Relaxed structures from a DFT study of interstitial H near the interface of Si3N4 on the polar faces of Al0.25Ga0.75N

They can include metastable forms and reference structures, such as a clean host or a free molecule. Learned potentials proposed many of the starting structures, and made any amorphous part.

A periodic cell (Al20Ga55H22N146Si50, charge -1), relaxed in r2SCAN:
293
Lattice="11.4786 0 0 -0.4415 11.4701 0 -0.3003 -0.2072 23.7841" pbc="T T T"
H 7.269 10.324 0.009
N 10.194 1.204 0.469
N 0.037 6.634 0.538
N 9.171 4.412 0.677
N 6.988 1.984 0.766
N 3.827 2.719 0.83
N 0.744 3.525 0.836
N 6.087 5.032 0.762
N 2.121 8.902 0.824
N 10.559 9.684 0.806
N 4.301 11.084 0.772
N 1.631 0.42 0.928
N 3.098 5.81 0.927
N 8.301 7.375 0.909
N 5.24 8.045 0.895
N 7.466 10.427 0.994
Ga 8.737 2.502 1.238
Al 0.401 1.681 1.349
Ga 10.137 7.862 1.327
Al 9.247 10.971 1.304
Ga 6.534 0.283 1.415
Ga 3.353 0.897 1.43
Ga 5.686 3.191 1.388
Ga 2.575 4.104 1.449
Ga 10.947 4.876 1.399
Ga 7.833 5.577 1.439
Al 4.758 6.273 1.44
Ga 1.788 7.053 1.366
Al 0.836 10.191 1.4
Ga 6.983 8.636 1.53
Ga 3.897 9.333 1.483
N 8.787 2.521 3.241
N 9.227 10.941 3.218
N 0.355 1.758 3.26
N 5.659 3.324 3.34
N 10.96 4.851 3.307
N 10.1 7.846 3.282
N 0.858 10.078 3.307
N 6.525 0.211 3.356
N 3.485 0.959 3.371
N 2.57 4.062 3.391
N 7.823 5.551 3.357
N 4.819 6.33 3.358
N 1.73 7.116 3.356
N 6.945 8.616 3.434
N 3.893 9.322 3.404
Ga 1.678 0.446 3.915
Ga 10.094 1.246 3.934
Ga 6.995 2.018 3.925
Al 3.035 5.833 3.918
Ga 10.546 9.652 3.925
Ga 3.899 2.76 3.977
Ga 0.8 3.522 3.962
Ga 9.198 4.291 3.951
Al 6.086 5.058 3.962
Ga -0.036 6.614 3.992
Ga 8.33 7.346 3.97
Al 5.213 8.081 4.002
Al 2.133 8.859 3.986
Ga 7.454 10.437 3.958
Ga 4.341 11.148 4.021
N 6.11 5.04 5.84
N 2.986 5.847 5.833
N 1.685 0.46 5.878
N 10.092 1.234 5.88
N 6.987 1.963 5.885
N 3.892 2.759 5.911
N 0.769 3.549 5.911
N 9.249 4.306 5.896
N -0.034 6.565 5.939
N 8.334 7.362 5.899
N 5.188 8.129 5.873
N 2.161 8.854 5.881
N 10.536 9.651 5.871
N 7.423 10.459 5.901
N 4.366 11.134 5.964
Al 6.547 0.217 6.517
Ga 3.446 0.972 6.547
Ga 8.757 2.504 6.513
Ga 5.667 3.26 6.53
Ga 2.565 4.056 6.52
Al 10.979 4.808 6.526
Ga 7.869 5.565 6.503
Ga 4.768 6.311 6.495
Al 1.72 7.103 6.498
Ga 10.105 7.877 6.541
Ga 6.975 8.646 6.495
Al 3.891 9.368 6.511
Ga 9.213 10.92 6.534
Ga 0.38 1.742 6.553
Ga 0.833 10.143 6.553
N 6.54 0.221 8.406
N 8.754 2.509 8.448
N 10.988 4.8 8.418
N 7.821 5.563 8.434
N 4.818 6.288 8.431
N 1.727 7.107 8.384
N 6.94 8.629 8.423
N 3.927 9.333 8.387
N 3.406 1.017 8.491
N 0.411 1.707 8.514
N 5.628 3.279 8.479
N 2.603 4.01 8.474
N 10.095 7.914 8.477
N 0.854 10.187 8.518
N 9.223 10.919 8.474
Ga 9.192 4.32 9.037
Al 6.101 5.027 9.048
Ga -0.039 6.616 9.038
Al 5.214 8.062 8.991
Ga 4.303 11.151 9.036
Ga 10.084 1.24 9.105
Ga 6.977 1.991 9.1
Al 3.892 2.76 9.097
Ga 0.837 3.521 9.133
Ga 3.018 5.816 9.092
Ga 8.294 7.377 9.051
Ga 2.183 8.867 9.145
Ga 7.431 10.412 9.07
Al 1.712 0.456 9.157
Ga 10.564 9.695 9.194
N 5.179 7.962 10.823
N 6.128 4.976 10.939
N 4.219 11.118 10.938
N 10.071 1.311 11.046
N 3.893 2.78 10.994
N 9.188 4.323 10.958
N 2.945 5.827 11.037
N -0.018 6.663 10.959
N 8.298 7.421 10.953
N 7.47 10.447 11.001
N 1.66 0.457 11.067
N 7.038 1.972 11.058
N 0.81 3.499 11.128
N 2.244 8.822 11.106
N 10.573 9.755 11.211
Ga 10.965 4.88 11.52
Ga 4.773 6.241 11.545
Ga 6.427 0.114 11.599
Al 0.348 1.709 11.648
Al 8.773 2.578 11.578
Ga 5.67 3.21 11.619
Ga 7.843 5.645 11.585
Ga 10.065 7.913 11.608
Ga 6.847 8.681 11.624
Al 4.095 9.293 11.639
Ga 3.45 0.977 11.693
Al 1.686 7.092 11.682
Ga 9.139 11.033 11.726
Ga 2.596 4.056 11.782
Ga 0.98 10.113 11.858
H 5.568 9.728 12.32
H 0.234 1.52 13.23
H 3.554 1.107 13.26
N 6.108 0.196 13.444
N 8.95 2.927 13.39
N 10.797 5.189 13.454
N 8.077 5.739 13.505
N 5.016 6.084 13.45
N 9.983 7.802 13.505
N 6.981 8.222 13.496
N 1.387 7.13 13.561
N 4.022 8.61 13.623
N 2.949 4.271 13.664
N 9.002 0.01 13.817
N 5.584 3.174 13.761
N 1.572 9.809 13.838
H 6.555 3.465 13.938
H -0.004 4.527 13.861
Si 9.157 4.545 13.929
Si 8.39 7.383 14.017
H 4.226 9.555 13.983
Si -0.22 6.831 14.116
Si 5.481 7.586 14.066
Si 4.55 4.657 14.22
H 0.451 2.649 14.301
Si 2.37 8.314 14.34
H 9.291 10.967 14.36
Si 5.667 1.445 14.523
Si 6.934 11.23 14.496
Si 8.854 1.724 14.588
N 0.559 3.385 15.015
Si 2.175 3.902 15.125
Si 0.9 10.597 15.119
N 7.298 1.42 15.245
N 1.535 0.8 15.388
N 10.672 10.651 15.543
N 9.212 4.312 15.603
N 3.374 2.748 15.724
N 8.461 7.847 15.728
N 4.676 0.502 15.799
N 10.113 1.837 15.786
N 5.68 7.637 15.785
N 6.562 10.181 15.773
N -0.388 6.789 15.877
Si 10.626 3.458 16.035
N 4.698 4.849 15.959
Si -0.087 0.808 16.143
Si 3.032 1.184 16.15
N 2.782 8.027 16.051
H 9.045 5.112 16.198
N 1.944 5.252 16.258
Si 7.026 8.59 16.281
Si 9.801 7.583 16.755
Si 4.361 7.93 16.765
N 1.28 10.028 16.771
Si 5.26 10.87 16.779
Si 4.537 3.36 16.857
H 6.442 2.101 16.954
Si 0.496 5.756 17.011
Si 3.434 5.404 17.063
Si -0.371 10.199 17.16
N 4.233 9.583 17.391
N 11.073 4.211 17.48
Si 2.498 9.16 17.464
N 5.705 2.394 17.606
H 6.808 6.045 17.695
N 2.589 1.36 17.798
N 10.296 8.916 17.803
N -0.145 0.315 17.874
N 6.852 0.125 18.038
N 9.398 6.433 17.953
N 4.049 6.703 17.974
N 7.078 8.777 18.003
N 3.485 4.016 18.072
H 2.024 0.624 18.194
H 8.767 2.134 18.46
N 0.604 6.745 18.455
Si 7.924 5.992 18.651
Si 7.369 10.363 18.735
Si 2.661 2.74 18.798
Si 10.058 3.888 18.912
Si 5.921 1.281 19.014
N 9.636 2.206 18.986
N 8.349 4.428 19.202
Si 10.564 6.512 19.233
N 2.102 8.849 19.206
Si 10.357 0.685 19.279
N 8.974 10.672 19.37
Si 10.108 9.298 19.503
Si 6.497 8.131 19.566
Si 4.269 6.28 19.685
N 4.974 -0.055 19.815
N 1.285 3.03 19.827
Si 1.602 7.268 19.805
N 10.921 4.978 19.943
N 3.793 2.314 19.995
N 5.423 4.906 20.029
N 2.56 5.861 20.147
N 7.494 6.868 20.101
N 4.892 7.928 20.135
N 6.392 2.477 20.245
N 9.899 7.773 20.18
N 6.635 9.758 20.174
Si 7.104 4.045 20.298
N 2.135 0.321 20.372
Si 1.712 10.065 20.444
Si 1.118 4.656 20.475
N -0.034 9.889 20.467
Si 4.888 3.374 20.617
Si 3.768 0.749 20.652
Si 4.779 9.741 20.659
Si 1.12 1.599 20.91
N 10.981 0.939 21.002
H -0.394 10.705 20.978
Si 8.689 7.378 21.323
N 0.701 7.372 21.427
H 0.16 8.237 21.384
N 3.135 9.881 21.537
Si 7.257 10.099 21.77
N 8.362 0.288 22.014
N 7.344 4.327 22.037
N 0.767 4.832 22.189
N 9.54 6.034 22.219
N 8.202 8.752 22.177
N 4.067 0.948 22.332
N 4.502 3.655 22.273
N 5.528 10.155 22.262
H 7.559 0.83 22.355
Si 9.801 1.26 22.373
N 1.661 2.301 22.396
N 10.101 3.04 22.376
H 5.469 6.148 22.392
Si -0.169 6.246 22.505
Si 8.953 4.409 22.688
Si 5.76 4.758 22.794
Si 4.046 10.834 22.809
Si 3.416 2.418 22.896
Si 0.363 3.353 22.898
H 1.897 8.672 23.587
H 10.202 9.45 23.567
H 7.946 7.326 23.682
H 4.968 7.896 23.658

A periodic cell (Al20Ga55H22N146Si50, charge -1), relaxed in r2SCAN:
293
Lattice="11.4786 0 0 -0.4415 11.4701 0 -0.3003 -0.2072 23.7841" pbc="T T T"
H 7.239 10.328 0.011
N 10.19 1.187 0.47
N 0.038 6.616 0.531
N 9.167 4.393 0.672
N 6.982 1.97 0.768
N 3.825 2.704 0.822
N 0.743 3.507 0.829
N 6.084 5.016 0.753
N 2.117 8.889 0.823
N 10.554 9.67 0.804
N 4.297 11.069 0.772
N 1.627 0.407 0.931
N 3.095 5.796 0.924
N 8.296 7.36 0.905
N 5.236 8.033 0.891
N 7.457 10.416 0.993
Ga 8.732 2.487 1.234
Al 0.396 1.668 1.347
Ga 10.133 7.846 1.315
Al 9.239 10.958 1.299
Ga 6.526 0.273 1.419
Ga 3.35 0.885 1.426
Ga 5.68 3.18 1.385
Ga 2.573 4.089 1.44
Ga 10.945 4.86 1.388
Ga 7.828 5.561 1.432
Al 4.757 6.26 1.433
Ga 1.785 7.039 1.36
Al 0.831 10.179 1.397
Ga 6.978 8.624 1.525
Ga 3.893 9.32 1.482
N 8.779 2.512 3.238
N 9.217 10.933 3.215
N 0.347 1.751 3.259
N 5.653 3.319 3.34
N 10.956 4.841 3.297
N 10.094 7.837 3.273
N 0.851 10.071 3.306
N 6.517 0.206 3.361
N 3.48 0.952 3.369
N 2.567 4.054 3.386
N 7.816 5.543 3.353
N 4.815 6.326 3.354
N 1.727 7.107 3.353
N 6.938 8.611 3.432
N 3.887 9.317 3.403
Ga 1.675 0.441 3.909
Ga 10.085 1.238 3.929
Ga 6.986 2.014 3.925
Ga 9.193 4.282 3.941
Al 3.032 5.826 3.914
Ga 10.536 9.645 3.914
Ga 3.894 2.753 3.976
Ga 0.797 3.516 3.954
Al 6.077 5.055 3.963
Ga -0.042 6.605 3.979
Ga 8.323 7.341 3.962
Al 5.207 8.077 3.999
Al 2.128 8.851 3.981
Ga 7.444 10.432 3.958
Ga 4.333 11.142 4.023
N 6.095 5.048 5.845
N 2.986 5.846 5.833
N 1.681 0.462 5.875
N 10.079 1.231 5.876
N 6.974 1.964 5.888
N 3.886 2.756 5.912
N 0.766 3.55 5.903
N 9.243 4.301 5.886
N -0.041 6.561 5.927
N 8.325 7.366 5.893
N 5.181 8.139 5.873
N 2.156 8.852 5.877
N 10.522 9.652 5.859
N 7.409 10.461 5.906
N 4.358 11.135 5.968
Al 6.535 0.221 6.526
Ga 0.368 1.745 6.538
Ga 8.744 2.503 6.511
Ga 5.657 3.265 6.535
Ga 2.562 4.053 6.52
Al 10.973 4.805 6.515
Ga 7.866 5.563 6.484
Ga 4.761 6.331 6.505
Al 1.711 7.098 6.484
Ga 10.102 7.876 6.523
Ga 6.965 8.648 6.495
Al 3.882 9.373 6.514
Ga 0.82 10.142 6.529
Ga 9.2 10.919 6.531
Ga 3.443 0.972 6.554
N 6.524 0.233 8.422
N 8.735 2.511 8.448
N 10.981 4.796 8.408
N 7.824 5.568 8.411
N 4.809 6.344 8.45
N 1.715 7.104 8.369
N 6.935 8.638 8.433
N 3.908 9.348 8.399
N 3.406 1.016 8.506
N 0.394 1.714 8.493
N 5.619 3.303 8.485
N 2.605 4.011 8.475
N 10.095 7.915 8.459
N 0.831 10.185 8.487
N 9.202 10.921 8.475
Ga 9.186 4.319 9.026
Al 6.094 5.067 9.028
Ga -0.048 6.609 9.024
Ga 8.303 7.373 9.013
Al 5.209 8.116 9.028
Al 1.688 0.455 9.12
Ga 10.07 1.245 9.098
Ga 6.956 2.011 9.12
Al 3.893 2.765 9.122
Ga 0.835 3.521 9.128
Ga 3.013 5.822 9.085
Ga 2.146 8.867 9.11
Ga 7.414 10.425 9.076
Ga 4.297 11.155 9.065
Ga 10.549 9.697 9.18
N 9.179 4.321 10.948
N 6.118 5.091 10.885
N -0.023 6.647 10.945
N 8.338 7.406 10.92
N 5.201 8.147 10.909
N 1.614 0.438 10.996
N 10.045 1.304 11.035
N 3.904 2.765 11.017
N 2.957 5.849 11.019
N 7.423 10.434 11.022
N 4.245 11.091 10.995
N 7.008 1.999 11.087
N 0.811 3.494 11.121
N 2.175 8.821 11.076
N 10.544 9.75 11.191
Ga 10.962 4.865 11.52
Ga 6.445 0.177 11.622
Al 0.336 1.697 11.624
Al 8.762 2.582 11.582
Ga 7.842 5.642 11.559
Ga 4.772 6.331 11.553
Ga 10.094 7.904 11.606
Ga 6.978 8.629 11.565
Al 3.921 9.322 11.619
Ga 3.392 0.969 11.683
Ga 5.669 3.326 11.693
Al 1.672 7.075 11.672
Ga 9.125 11.028 11.737
Ga 2.612 4.059 11.791
Ga 0.925 10.133 11.849
H 3.167 0.846 13.206
H 0.242 1.458 13.201
N 8.975 2.917 13.385
N 10.797 5.191 13.447
N 5.698 11.157 13.428
N 5.77 3.748 13.534
N 8.083 5.772 13.48
N 4.835 6.339 13.45
N 1.398 7.142 13.543
N 9.995 7.812 13.502
N 7.003 8.334 13.468
N 4.024 8.822 13.577
N 2.962 4.297 13.655
H 6.635 4.272 13.661
N 9.071 -0.061 13.777
H 4.729 1.88 13.801
N 1.511 9.805 13.818
H -0.012 4.52 13.861
Si 9.148 4.546 13.921
H 4.176 9.775 13.937
Si 8.395 7.41 14.008
Si 5.454 7.761 14.046
Si 4.575 4.802 14.146
Si -0.207 6.829 14.112
H 0.451 2.613 14.283
Si 2.378 8.348 14.309
H 9.397 10.945 14.316
Si 5.577 0.969 14.492
Si 8.804 1.672 14.537
Si 7.034 11.009 14.466
N 0.561 3.352 14.991
N 7.236 1.248 15.067
Si 2.2 3.857 15.101
Si 0.874 10.579 15.123
N 1.506 0.774 15.412
N 9.207 4.309 15.589
N 10.654 10.615 15.561
N 3.374 2.676 15.699
N 8.469 7.808 15.728
N 4.629 0.271 15.849
N 10.067 1.803 15.762
N 5.684 7.649 15.76
N 4.672 4.846 15.918
N -0.375 6.766 15.871
N 6.646 10.122 15.86
Si 10.612 3.422 16.001
N 2.81 8.034 16.007
Si -0.125 0.781 16.148
Si 3.026 1.121 16.162
H 9.064 5.104 16.196
N 1.941 5.205 16.254
Si 7.049 8.527 16.335
Si 4.559 3.323 16.769
Si 9.818 7.553 16.754
Si 4.365 7.874 16.761
N 1.285 9.993 16.77
Si 5.276 10.758 16.841
H 6.406 1.983 16.871
Si 0.497 5.708 17
Si 3.436 5.35 17.05
Si -0.364 10.172 17.172
N 5.701 2.316 17.534
N 11.059 4.167 17.458
Si 2.513 9.126 17.46
N 4.265 9.48 17.473
H 6.806 6.023 17.7
N 2.6 1.303 17.809
N 10.305 8.884 17.81
N -0.155 0.289 17.881
N 9.4 6.405 17.947
N 3.524 3.955 18.036
N 4.037 6.656 17.963
N 7.101 8.707 18.046
N 6.86 0.072 18.057
H 2.011 0.585 18.202
N 0.604 6.703 18.445
H 8.752 2.097 18.471
Si 7.929 5.965 18.65
Si 2.681 2.702 18.776
Si 7.38 10.312 18.754
Si 10.054 3.849 18.895
Si 5.917 1.251 18.988
N 9.624 2.169 18.99
N 8.349 4.397 19.187
Si 10.567 6.473 19.227
N 2.094 8.812 19.204
Si 10.351 0.652 19.287
N 8.978 10.631 19.386
Si 10.114 9.26 19.51
Si 6.496 8.079 19.599
Si 4.265 6.242 19.674
N 4.975 -0.087 19.811
N 1.296 2.995 19.809
Si 1.602 7.23 19.794
N 10.92 4.935 19.93
N 3.794 2.281 19.992
N 5.423 4.878 20.02
N 2.558 5.818 20.133
N 7.499 6.817 20.119
N 4.889 7.88 20.148
N 6.389 2.453 20.211
N 9.903 7.733 20.179
N 6.632 9.714 20.189
Si 7.104 4.018 20.283
N 2.136 0.285 20.375
Si 1.714 10.03 20.444
Si 1.12 4.617 20.459
N -0.032 9.855 20.477
Si 3.769 0.718 20.646
Si 4.889 3.345 20.602
Si 4.778 9.709 20.659
Si 1.125 1.571 20.899
N 10.983 0.911 21.002
H -0.391 10.674 20.983
Si 8.697 7.339 21.327
N 0.707 7.337 21.42
H 0.171 8.205 21.379
N 3.137 9.849 21.538
Si 7.259 10.062 21.779
N 8.365 0.254 22.017
N 7.345 4.29 22.026
N 0.769 4.801 22.176
N 9.546 5.999 22.217
N 8.208 8.715 22.181
N 4.068 0.92 22.328
N 4.507 3.626 22.261
N 5.528 10.124 22.27
H 7.56 0.797 22.353
Si 9.802 1.234 22.371
N 1.662 2.274 22.388
N 10.1 3.012 22.375
H 5.476 6.123 22.38
Si -0.163 6.215 22.496
Si 8.952 4.379 22.681
Si 5.762 4.731 22.782
Si 4.046 10.809 22.808
Si 3.418 2.394 22.885
Si 0.364 3.325 22.889
H 1.894 8.661 23.586
H 10.199 9.439 23.564
H 7.938 7.319 23.678
H 4.964 7.887 23.655

A periodic cell (Al20Ga55H22N146Si50, net moment 1 μB), relaxed in r2SCAN:
293
Lattice="11.4786 0 0 -0.4415 11.4701 0 -0.3003 -0.2072 23.7841" pbc="T T T"
H 7.252 10.334 0.017
N 10.198 1.195 0.471
N 0.046 6.624 0.53
N 9.177 4.402 0.679
N 6.989 1.978 0.78
N 3.831 2.709 0.833
N 0.751 3.515 0.83
N 6.089 5.025 0.762
N 2.125 8.896 0.832
N 10.562 9.678 0.811
N 4.306 11.074 0.779
N 1.636 0.413 0.941
N 3.102 5.803 0.94
N 8.303 7.369 0.909
N 5.243 8.04 0.903
N 7.466 10.423 1
Ga 8.742 2.494 1.235
Al 0.404 1.675 1.348
Ga 10.14 7.853 1.317
Al 9.248 10.966 1.303
Ga 6.534 0.278 1.423
Ga 3.36 0.889 1.432
Ga 5.687 3.188 1.391
Ga 2.579 4.094 1.446
Ga 10.955 4.869 1.389
Ga 7.835 5.57 1.434
Al 4.764 6.268 1.441
Ga 1.791 7.047 1.363
Al 0.839 10.185 1.404
Ga 6.986 8.632 1.532
Ga 3.901 9.326 1.491
N 8.788 2.517 3.246
N 9.224 10.939 3.223
N 0.356 1.756 3.264
N 10.965 4.848 3.301
N 10.101 7.844 3.279
N 0.858 10.077 3.316
N 6.525 0.21 3.369
N 3.489 0.955 3.379
N 5.66 3.324 3.35
N 2.575 4.058 3.395
N 7.824 5.55 3.359
N 4.823 6.333 3.364
N 1.734 7.115 3.362
N 6.945 8.617 3.442
N 3.895 9.323 3.416
Ga 1.682 0.447 3.911
Ga 10.095 1.243 3.932
Ga 6.995 2.017 3.924
Ga 9.201 4.29 3.938
Al 3.04 5.832 3.911
Ga 10.543 9.651 3.918
Ga 3.9 2.755 3.979
Ga 0.803 3.52 3.954
Al 6.085 5.061 3.963
Ga -0.035 6.612 3.979
Ga 8.33 7.347 3.964
Al 5.214 8.083 4.007
Al 2.135 8.858 3.988
Ga 7.453 10.438 3.962
Ga 4.342 11.146 4.029
N 6.103 5.052 5.848
N 2.994 5.85 5.838
N 1.691 0.466 5.885
N 10.092 1.232 5.886
N 6.984 1.965 5.897
N 3.891 2.755 5.922
N 0.771 3.551 5.908
N 9.25 4.308 5.889
N -0.035 6.566 5.931
N 8.331 7.371 5.901
N 5.188 8.141 5.888
N 2.162 8.86 5.89
N 10.529 9.659 5.871
N 7.417 10.465 5.916
N 4.367 11.137 5.981
Al 6.542 0.222 6.528
Ga 0.381 1.745 6.544
Ga 8.759 2.508 6.5
Ga 5.665 3.268 6.521
Ga 2.565 4.057 6.51
Al 10.98 4.809 6.51
Ga 7.872 5.567 6.481
Ga 4.769 6.33 6.504
Al 1.717 7.102 6.479
Ga 10.109 7.881 6.52
Ga 6.974 8.653 6.498
Al 3.889 9.377 6.521
Ga 0.825 10.15 6.536
Ga 9.205 10.922 6.536
Ga 3.452 0.968 6.559
N 6.528 0.233 8.438
N 8.756 2.517 8.442
N 10.99 4.801 8.406
N 7.826 5.571 8.415
N 1.721 7.107 8.368
N 6.94 8.644 8.446
N 3.916 9.351 8.416
N 3.421 1.005 8.525
N 0.411 1.711 8.512
N 5.626 3.301 8.479
N 2.607 4.015 8.47
N 4.82 6.335 8.461
N 10.1 7.921 8.463
N 0.836 10.196 8.507
N 9.201 10.924 8.492
Ga 9.197 4.329 9.014
Al 6.104 5.055 9.027
Ga -0.044 6.614 9.014
Ga 8.31 7.374 9.006
Al 5.216 8.107 9.02
Al 1.706 0.459 9.149
Ga 10.083 1.248 9.097
Ga 6.979 2.023 9.075
Al 3.894 2.767 9.093
Ga 0.838 3.525 9.121
Ga 3.015 5.824 9.073
Ga 2.144 8.867 9.101
Ga 7.417 10.426 9.087
Ga 4.307 11.149 9.084
Ga 10.552 9.701 9.181
N 9.19 4.337 10.937
N 6.127 5.042 10.91
N -0.023 6.657 10.935
N 8.335 7.406 10.916
N 5.202 8.116 10.906
N 10.059 1.308 11.041
N 7.043 2.026 11.049
N 3.899 2.775 10.986
N 2.958 5.855 11.016
N 1.662 0.453 11.056
N 0.813 3.502 11.122
N 2.17 8.819 11.072
N 7.404 10.45 11.067
N 4.279 11.074 11.055
N 10.545 9.765 11.203
Ga 10.966 4.879 11.512
Ga 4.777 6.299 11.526
Ga 6.471 0.256 11.577
Al 0.346 1.71 11.638
Al 8.794 2.606 11.564
Ga 5.661 3.278 11.611
Ga 7.853 5.642 11.571
Ga 10.093 7.911 11.598
Ga 6.975 8.617 11.559
Al 3.911 9.277 11.594
Ga 3.426 0.998 11.713
Al 1.663 7.077 11.662
Ga 9.125 11.041 11.746
Ga 2.603 4.069 11.772
Ga 0.931 10.13 11.862
H 0.227 1.483 13.214
H 3.483 1.07 13.271
N 8.978 2.96 13.367
N 10.793 5.214 13.435
N 4.984 6.178 13.416
N 6.979 8.306 13.444
N 6.038 0.276 13.516
N 8.07 5.78 13.492
N 1.388 7.139 13.533
N 9.989 7.825 13.491
H 4.782 11.146 13.524
N 5.638 3.315 13.625
N 2.964 4.303 13.634
N 4.047 8.729 13.563
N 8.98 0.022 13.807
H 6.597 3.632 13.819
N 1.553 9.813 13.813
H -0.015 4.542 13.855
Si 9.16 4.582 13.923
Si 8.391 7.429 14.002
Si 5.488 7.652 14.036
Si -0.218 6.841 14.109
H 4.163 9.596 14.099
Si 4.567 4.717 14.162
H 0.456 2.648 14.273
Si 2.359 8.324 14.316
H 9.267 10.963 14.345
Si 8.907 1.754 14.56
Si 6.94 11.288 14.584
Si 5.656 1.717 14.783
N 0.563 3.407 14.958
Si 2.191 3.894 15.094
Si 0.876 10.58 15.111
N 7.359 1.451 15.21
N 1.518 0.776 15.387
N 10.649 10.632 15.536
N 9.227 4.317 15.587
N 3.347 2.696 15.659
N 5.684 7.664 15.745
N 8.462 7.864 15.711
N 4.647 0.413 15.846
N 10.143 1.843 15.764
N 6.539 10.188 15.781
N 4.721 4.828 15.887
N -0.377 6.785 15.863
Si 10.652 3.465 16.01
N 2.805 8.036 15.996
Si -0.09 0.788 16.148
Si 3.017 1.146 16.154
H 9.047 5.09 16.213
N 1.974 5.232 16.245
Si 7.029 8.595 16.291
Si 4.65 3.264 16.707
Si 9.803 7.568 16.748
N 1.267 9.985 16.748
Si 4.363 7.891 16.752
Si 5.228 10.835 16.835
Si 3.487 5.322 17.037
Si 0.526 5.743 16.997
H 6.528 2.058 17.076
Si -0.381 10.175 17.153
N 4.236 9.522 17.423
N -0.385 4.199 17.46
Si 2.498 9.138 17.455
N 5.745 2.351 17.66
H 6.814 6.021 17.69
N 2.58 1.327 17.795
N 10.289 8.895 17.8
N -0.147 0.29 17.867
N 9.4 6.409 17.934
N 4.071 6.65 17.938
N 3.571 3.927 17.986
N 7.083 8.756 18.004
N 6.85 0.086 18.063
H 1.99 0.613 18.192
N 0.612 6.734 18.435
H 8.755 2.122 18.492
Si 7.931 5.966 18.647
Si 2.719 2.714 18.767
Si 7.376 10.336 18.754
Si 10.072 3.867 18.897
N 9.651 2.187 18.969
Si 5.922 1.251 19.06
N 8.362 4.404 19.198
Si 10.575 6.488 19.216
N 2.103 8.827 19.196
Si 10.363 0.665 19.28
N 8.982 10.649 19.375
Si 10.114 9.274 19.505
Si 6.5 8.098 19.568
Si 4.282 6.242 19.661
N 4.984 -0.1 19.835
N 1.338 3.013 19.81
Si 1.612 7.243 19.791
N 10.942 4.954 19.924
N 3.842 2.269 19.972
N 5.435 4.875 20.024
N 2.571 5.829 20.112
N 7.505 6.842 20.096
N 4.893 7.892 20.121
N 9.909 7.744 20.169
N 6.644 9.717 20.186
N 6.424 2.446 20.288
Si 7.12 4.022 20.303
N 2.145 0.295 20.37
Si 1.719 10.04 20.444
Si 1.142 4.63 20.457
N -0.028 9.868 20.466
Si 4.91 3.343 20.622
Si 3.775 0.717 20.657
Si 4.783 9.703 20.669
Si 1.138 1.586 20.895
N 10.993 0.928 20.992
H -0.385 10.689 20.972
Si 8.703 7.349 21.319
N 0.719 7.347 21.411
H 0.181 8.214 21.371
N 3.138 9.849 21.544
Si 7.268 10.064 21.78
N 8.374 0.257 22.014
N 7.351 4.324 22.041
N 0.783 4.811 22.174
N 9.557 6.01 22.211
N 8.219 8.72 22.181
H 7.566 0.81 22.324
N 4.071 0.924 22.336
N 4.505 3.635 22.271
N 5.534 10.119 22.274
Si 9.81 1.244 22.369
N 1.669 2.279 22.391
N 10.106 3.023 22.375
H 5.46 6.135 22.389
Si -0.153 6.224 22.491
Si 8.96 4.394 22.688
Si 5.761 4.747 22.791
Si 4.052 10.81 22.814
Si 3.422 2.399 22.896
Si 0.372 3.336 22.889
H 1.904 8.672 23.595
H 10.211 9.448 23.571
H 7.945 7.328 23.682
H 4.971 7.896 23.666
